Relaxed surfaces of ReOCl2F32Ta5Cs6 (P1)

Miller indices refer to the conventional cell with roughly a = 9.4 Å, b = 8.1 Å, c = 12.3 Å, alpha = 76.8°, beta = 76.1°, gamma = 75.0°. A slab's termination, or an adsorbate's site, needn't be the most stable one. Unless it was free, the lattice is the bulk crystal's, which may come from another functional.

A (02-1) slab (6 Cl, 18 Cs, 96 F, 3 O, 3 Re and 15 Ta atoms), relaxed in r2SCAN+rVV10 with the first 59 atoms held:
141
Lattice="9.3541 0 0 -1.0615 26.34 0 0 0 27.243" pbc="T T F"
F 4.426 21.55 11.547
F 5.009 8.511 11.624
F 8.051 12.723 11.565
F 1.459 17.335 11.629
F 6.51 1.983 11.704
F 2.364 23.901 11.699
F 2.256 4.127 11.813
F 0.068 6.314 11.797
F 3.002 10.852 11.758
Cl 6.362 15.276 11.936
F -0.356 19.773 11.957
Cl 7.559 25.865 12.034
F 0.413 10.598 12.505
F 3.985 1.779 12.561
F 6.883 6.249 12.557
O 3.144 15.271 12.625
F -0.117 23.404 12.586
F 6.49 19.509 12.809
F 2.118 8.621 12.959
F 4.625 26.13 12.992
F 4.999 13.108 13.105
F 8.559 4.24 13.184
F 8.262 17.519 13.213
F 1.821 21.709 13.16
Ta 5.701 1.655 13.401
Ta 2.095 10.488 13.387
Cs 6.732 10.559 13.36
Re 4.604 14.996 13.365
Ta 1.578 23.576 13.417
Cs 1.079 1.85 13.536
Ta 8.543 6.124 13.486
Cs 4.05 6.413 13.543
Cs 0.229 14.816 13.481
Cs 3.482 19.177 13.501
Cs 6.128 23.331 13.528
Ta 8.204 19.368 13.647
F 1.427 25.472 13.605
F 5.644 3.522 13.792
F 8.532 8.008 13.767
F 2.032 12.339 13.84
F 5.218 16.688 14.11
F 8.167 21.224 14.104
F 7.385 1.581 14.281
F 3.775 10.306 14.278
F 3.271 23.641 14.299
F 0.88 6.048 14.369
F 0.557 19.251 14.475
F 4.868 1.268 15.075
F 7.63 5.88 15.138
F 1.244 10.095 15.056
F 0.765 23.396 15.134
F 8.536 12.446 15.209
F 2.265 16.868 15.213
F 7.366 19.012 15.323
F 5.177 21.199 15.307
F 8.112 25.737 15.268
Cl 3.179 3.821 15.445
F 5.815 8.318 15.467
Cl 4.376 14.41 15.544
Cl 1.35 0.287 8.333
F 6.786 9.007 8.299
F 0.538 13.468 8.325
F 3.243 17.943 8.33
F 6.101 22.46 8.263
F 3.954 4.811 8.485
O 7.507 0.175 9.038
F 4.157 8.856 9.102
F 7.226 13.252 9.062
F 0.661 17.833 9.129
F 3.504 22.326 9.121
F 1.361 4.598 9.329
F 5.203 20.156 9.359
F -0.273 11.256 9.557
F 5.986 6.845 9.688
F 2.483 15.753 9.689
F 3.241 2.591 9.812
F -0.85 24.486 9.753
Re 7.904 26.323 9.809
Ta 5.871 8.725 9.917
Ta -0.428 13.124 9.903
Ta 5.227 21.989 9.86
Cs 1.117 8.617 10.009
Cs 4.165 13.102 10.034
Ta 2.366 17.629 9.964
Cs 0.552 21.913 9.952
Cs 7.701 4.241 10.102
Ta 3.092 4.459 10.12
Cs 7.133 17.953 10.078
Cs 3.431 26.192 10.057
F 5.832 10.619 10.255
F -0.52 14.998 10.306
F 2.346 19.505 10.378
F 0.146 1.725 10.5
F 3.012 6.336 10.534
F 5.296 23.812 10.463
F 6.936 21.688 10.692
F 7.548 8.688 10.858
F 1.223 13.09 10.896
F 4.062 17.575 10.878
F 4.781 4.424 11.028
O 0.077 3.543 15.95
F -0.283 16.664 15.918
F 2.637 21.129 16.04
F 5.544 25.422 15.962
F 6.073 11.924 16.086
F 3.338 8.167 16.408
F 7.275 23.494 16.491
F 5.041 6.066 16.611
F 1.409 14.716 16.557
F 8.003 10.29 16.733
F 4.287 19.138 16.691
Cs 2.533 25.513 16.791
Cs 6.528 3.487 16.85
Cs 0.318 7.859 16.894
Ta 1.381 16.6 16.898
Ta 7.208 25.369 16.912
Re 1.401 3.644 16.952
Cs 3.029 11.779 17.016
Ta 7.757 12.178 16.954
F 7.523 14.07 17.014
Ta 4.293 21.03 17.006
Cs -0.219 21.152 17.045
Cs 6.224 16.855 17.068
F 8.161 0.904 17.229
Ta 5.08 7.893 17.189
F 1.264 18.481 17.182
F 4.263 22.922 17.198
F 2.218 1.961 17.403
F 1.892 5.429 17.432
F 5.088 9.719 17.707
F 0.139 12.21 17.741
F -0.438 25.186 17.746
F 3.043 16.489 17.801
F 6.83 7.608 17.879
F 5.99 20.858 17.852
F 0.365 16.323 18.466
F 6.295 25.041 18.526
F 6.926 12.023 18.63
F 3.325 20.819 18.607
F 4.268 7.398 18.81
Cl 0.455 3.556 19.053

A (01-1) slab (4 Cl, 12 Cs, 64 F, 2 O, 2 Re and 10 Ta atoms), relaxed in r2SCAN+rVV10 with the first 48 atoms held:
94
Lattice="9.3541 0 0 -4.2444 15.2932 0 0 0 30.9166" pbc="T T F"
F -2.418 13.613 12.658
Re 1.421 5.031 12.865
F 6.584 0.553 13.037
F 1.816 3.133 13.045
Cs 6.4 4.882 13.019
F 6.728 9.427 12.969
F 2.035 6.848 13.202
F 1.995 11.514 13.331
F 4.183 9.389 13.848
Ta 8.266 0.649 13.921
Cs 3.55 0.711 13.878
F 8.204 2.554 13.936
F 4.045 14.026 13.933
F -0.544 11.625 14.085
F -0.917 7.277 14.234
F 0.592 0.676 14.83
F 1.104 13.614 14.859
Ta 1.116 11.717 15.019
Cs 5.976 12.011 15.008
Cl 1.194 4.961 15.12
F 5.911 7.276 15.115
F 5.353 2.972 15.244
F 1.131 9.814 15.157
F 7.415 0.648 15.635
F -1.783 9.255 15.913
F 2.807 11.845 15.896
F 7.613 5.438 15.991
Ta -1.727 7.347 15.961
Cs 3.006 7.568 16.048
F 2.871 2.692 16.222
F -1.612 14.307 16.443
F 4.416 4.938 16.738
F 0.203 11.858 16.682
F -0.042 7.477 16.835
Ta 4.566 3.05 16.991
F 4.809 1.174 17.169
Cs -0.238 2.837 17.155
F 5.234 14.245 17.333
Cl 5.106 9.924 17.454
F 6.795 7.355 17.679
F 6.26 3.316 17.834
O 1.888 10.078 18.125
Cs 2.226 14.081 18.082
F 1.801 0.918 18.199
F -2.349 12.401 18.182
Ta -2.407 14.3 18.18
F 1.746 5.578 18.296
F -0.699 14.377 19.013
F 6.796 2.324 8.376
F 4.14 2.3 9.155
F -0.599 13.274 9.336
Ta 5.837 2.363 10
F 5.829 4.265 10.002
F 5.961 0.462 10.108
Cs 1.127 2.302 10.112
F -3.226 13.403 10.117
F 5.836 9.316 10.429
F 2.757 0.023 10.872
F 7.519 2.512 10.942
Ta -1.525 13.39 10.969
Cs 3.083 13.3 11.083
F -1.473 11.508 11.173
Cl 3.09 5.006 11.298
F 3.274 9.38 11.323
F 4.971 2.404 11.718
F 0.142 13.522 11.912
O -0.044 5.165 12.088
Cs 0.271 9.128 12.149
Ta 5.01 9.335 12.118
F 4.997 11.261 12.148
F 9.179 0.588 12.245
F 5.072 7.445 12.216
F 3.744 3.269 18.702
Cs -0.99 9.855 18.893
Re 3.337 10.008 18.944
F -0.843 5.5 19.001
F 3.822 8.143 19.226
F 3.917 11.826 19.209
F 7.983 1.186 19.306
Cs 5.46 5.677 19.808
F 0.735 7.542 19.824
F -3.189 14.346 19.905
F 0.814 3.717 19.979
Ta 0.809 5.643 19.96
F 5.451 1.376 20.137
F 7.151 3.33 20.747
F 2.49 5.587 20.861
Ta 7.157 1.442 21.034
Cs 2.566 1.623 21.065
Cl 2.952 10.004 21.188
F 2.811 14.847 21.154
F -0.135 5.724 21.588
F 8.877 1.501 21.836
F 6.244 1.657 22.669

A (011) slab (4 Cl, 12 Cs, 64 F, 2 O, 2 Re and 10 Ta atoms), relaxed in r2SCAN+rVV10 with the first 41 atoms held:
94
Lattice="9.3541 0 0 1.256 13.2377 0 0 0 30.497" pbc="T T F"
F 1.499 0.649 12.617
F 5.568 9.38 12.655
F 9.628 12.88 12.759
Cl 8.679 4.968 12.883
F 3.029 8.737 13.063
O 5.461 4.417 13.297
Cs 6.519 12.087 13.272
Ta 1.969 12.324 13.4
Cs 2.546 3.46 13.454
Re 6.921 3.661 13.527
Ta 4.69 7.922 13.527
Cs 9.55 8.052 13.792
F 6.381 7.173 14.002
F 3.662 11.662 13.986
F 3.777 6.46 14.334
F 1.155 10.85 14.297
Cl 6.694 1.574 14.382
F 0.562 0.086 15.021
F 3.76 0.973 15.173
F 4.678 8.84 15.195
F 7.619 9.855 15.194
F 7.536 4.094 15.324
F 1.225 5.312 15.442
F 4.583 3.326 16.136
F 8.502 12.162 16.24
F 2.058 2.521 16.494
F 1.962 7.677 16.473
F 5.913 11.415 16.491
F 8.807 6.839 16.779
Ta 3.774 1.778 16.904
Cs 5.8 6.088 16.935
Ta 7.595 10.646 16.938
Cs 2.879 10.711 16.978
Cs 8.506 1.788 17.141
Ta 1.167 6.087 17.175
F 9.276 9.827 17.334
F 5.458 1.033 17.379
F 2.942 0.212 17.611
F 2.875 5.358 17.584
F 6.744 9.08 17.637
F 9.683 4.539 17.908
F 4.548 0.073 8.3
F 2.124 4.515 8.265
F 8.464 8.822 8.473
F 2.908 6.834 9.346
F 5.395 2.415 9.377
F 9.589 5.983 9.54
F 9.391 11.164 9.544
F 2.718 1.592 9.574
Ta 4.431 0.89 9.99
Ta 1.956 5.299 9.964
Cs 3.82 9.653 10.047
F 6.797 10.332 9.969
Cs 8.976 1.007 10.092
Cs 6.531 5.29 10.074
Ta 8.539 9.588 10.188
F 6.099 0.097 10.519
F 3.613 4.517 10.544
F 0.905 8.834 10.547
F 1.103 3.71 10.631
F 4.827 12.549 10.688
F 7.745 7.999 10.93
F 1.837 6.083 11.717
F 2.204 11.41 11.747
F 4.314 1.641 11.756
F 7.304 2.743 11.846
F 4.735 7.034 11.833
F 8.563 10.293 11.98
F 3.67 2.561 18.647
F 4.13 7.944 18.598
F 6.697 3.64 18.679
F 7.549 11.424 18.68
F 1.135 6.828 18.939
F 4.707 10.391 19.457
F 7.583 5.96 19.639
F 2.279 9.36 19.779
F 5.035 5.293 19.91
F 10.284 11.678 19.899
O 7.338 0.895 20.045
Cl 1.104 0.972 19.99
Ta 4.026 8.79 20.31
Cs 8.712 8.831 20.274
Ta 6.684 4.455 20.426
Cs 5.663 13.117 20.389
Cs 2.208 4.385 20.571
F 5.797 8.228 20.7
F 8.364 3.637 20.788
Re 8.494 0.011 20.852
F 5.645 3.014 21.113
F 3.244 7.271 21.138
F 3.926 9.807 21.895
F 6.693 5.324 22.09
Cl 8.406 11.818 22.124
F 9.213 0.531 22.515

A (210) slab (6 Cl, 18 Cs, 96 F, 3 O, 3 Re and 15 Ta atoms), relaxed in r2SCAN+rVV10 with the first 54 atoms held:
141
Lattice="12.396 0 0 0.9532 16.5368 0 0 0 30.7909" pbc="T T F"
F 7.959 12.661 12.229
F 2.804 4.59 12.387
F 1.21 11.394 12.526
Cl 11.184 1.868 12.551
F 7.23 9.977 12.574
F 4.817 0.612 12.693
F 9.065 11.157 14.114
F 4.569 5.687 14.165
F 10.829 7.103 14.206
Cs 9.803 14.305 14.248
Ta 9.263 6.021 14.304
O 1.771 6.726 14.342
F 8.208 7.618 14.276
F 2.898 12.512 14.316
F 10.293 4.428 14.403
F 7.665 4.967 14.379
F 2.289 9.848 14.424
Ta 1.298 11.479 14.437
F 12.649 13.076 14.427
F 6.466 1.77 14.53
Cs 0.977 3.379 14.519
Cs 5.22 8.779 14.527
F 12.083 10.455 14.486
Ta 4.89 0.69 14.603
F 9.184 0.873 14.597
F 3.872 2.303 14.585
F 6.085 11.999 14.585
F 6.9 15.636 14.571
F 4.272 16.163 14.705
Re 1.682 6.76 15.999
F 11.204 1.965 16.155
F 9.274 6.142 16.211
F 1.412 11.629 16.329
Cs 2.037 14.959 16.342
Ta 9.544 1.065 16.448
F 8.683 2.768 16.447
Cs 9.73 9.385 16.41
F 7.791 13.109 16.355
F 5.205 13.839 16.373
F 11.486 15.96 16.406
F 4.986 0.772 16.501
F 12.509 5.715 16.482
Ta 6.133 12.181 16.483
Cs 5.955 4.003 16.636
F 7.012 10.484 16.553
F 4.482 11.233 16.605
F 10.86 12.525 16.626
F 1.934 1.5 16.744
F 3.193 7.803 16.652
F 7.954 0.084 16.792
Cl 12.862 8.512 16.769
F 6.495 7.256 16.912
Cl 2.797 5.014 16.959
F 3.622 2.619 18.535
F 8.476 15.855 8.255
F 11.871 4.883 8.373
F 4.146 10.561 8.474
O 0.18 0.249 10.024
F 9.024 0.599 10.125
F 6.416 0.97 10.132
Ta 8.503 15.936 10.128
Ta 11.97 4.992 10.245
F 1.137 6.08 10.154
F 10.963 6.647 10.215
F 9.657 14.422 10.226
F 6.917 14.885 10.245
F 0.652 3.422 10.319
Cs 8.023 7.66 10.256
Cs 12.507 13.147 10.314
F 10.323 4.054 10.431
F 4.449 5.307 10.383
F 5.22 8.968 10.378
F 2.512 9.602 10.404
Ta 4.162 10.557 10.352
F 8.625 10.71 10.368
F 5.742 11.62 10.407
F 3.162 12.207 10.393
Cs 3.487 2.173 10.463
Re 0.014 0.166 11.67
F 10.492 11.872 11.99
F 6.133 6.44 12.15
Cs 12.82 8.322 12.124
F 11.796 15.617 12.065
F 8.516 16.029 12.056
Cs 8.057 2.728 12.171
F 12.089 5.17 12.158
F 3.545 7.218 12.183
Ta 8.818 10.963 12.236
Ta 4.44 5.555 12.264
F 9.807 9.318 12.263
F 4.182 10.584 12.276
F 1.517 1.163 12.425
F 5.331 3.848 12.363
F 9.142 5.894 12.406
Cs 5.246 13.801 12.443
Cl 2.074 14.882 12.526
F 9.846 1.224 18.331
Cs 10.512 4.51 18.405
F 6.265 12.318 18.382
F 9.878 14.304 18.438
Ta 10.9 12.681 18.518
F 12.487 13.742 18.478
F 0.907 3.09 18.625
F 9.287 11.641 18.554
F 4.013 16.484 18.624
F 0.48 0.443 18.744
Ta 2.047 1.552 18.653
F 6.874 2.043 18.701
F 8.055 8.573 18.705
F 5.417 8.973 18.694
F 11.908 11.088 18.652
Cs 6.88 15.464 18.739
Ta 6.531 7.424 18.818
Cs 2.563 10.213 18.751
O 3.553 13.498 18.801
F 7.616 5.866 18.85
F 10.792 7.64 18.906
F 4.974 6.339 19.007
F 12.663 6.126 20.085
F 12.89 8.749 20.25
F 8.588 3.196 20.382
F 5.892 3.853 20.422
F 10.769 12.85 20.413
F 2.098 1.794 20.531
Re 3.573 13.435 20.464
Ta 6.942 2.271 20.615
Cs 2.972 4.833 20.587
Cs 11.674 15.947 20.564
F 7.916 0.604 20.7
F 5.349 1.234 20.704
Ta 11.481 7.545 20.693
F 6.613 7.679 20.698
Cs 7.803 10.655 20.858
F 1.882 12.603 20.912
F 10.184 6.201 21.02
F 5.289 14.2 20.97
F 10.31 8.96 21.194
Cl 4.481 11.49 21.309
Cl 2.673 15.289 21.441
F 12.156 7.361 22.44
F 7.017 2.472 22.478
